Relaxed surfaces of Ti7WN8 (Fm-3m)

Miller indices refer to the conventional cell with roughly a = 8.5 Å. A slab's termination, or an adsorbate's site, needn't be the most stable one. Unless it was free, the lattice is the bulk crystal's, which may come from another functional.

A (100) slab with O added as an adsorbate (N16OTi14W2), relaxed in RPBE with the first 16 atoms held:
33
Lattice="6.0577 0 0 0 6.0577 0 0 0 21.1833" pbc="T T F"
N 0 0 5.997
N 3.029 0 6.103
N 0 3.029 6.103
N 3.029 3.029 6.137
Ti 1.492 1.492 6.266
Ti 4.566 1.492 6.266
Ti 1.492 4.566 6.266
Ti 4.566 4.566 6.266
W 0 0 8.28
Ti 3.029 0 8.28
N 1.527 1.527 8.28
N 4.53 1.527 8.28
Ti 0 3.029 8.28
Ti 3.029 3.029 8.28
N 1.527 4.53 8.28
N 4.53 4.53 8.28
N 3.029 0 10.433
Ti 1.549 1.549 10.412
Ti 4.509 1.549 10.411
N 0 3.029 10.433
Ti 1.549 4.509 10.411
Ti 4.509 4.509 10.411
N 0 0 10.464
N 3.028 3.028 10.454
Ti 0 0 12.432
Ti 6.056 3.031 12.439
Ti 3.031 6.056 12.439
N 1.521 1.521 12.595
N 4.535 1.523 12.596
N 1.523 4.535 12.596
N 4.535 4.535 12.595
W 3.027 3.027 12.977
O 3.026 3.026 14.696
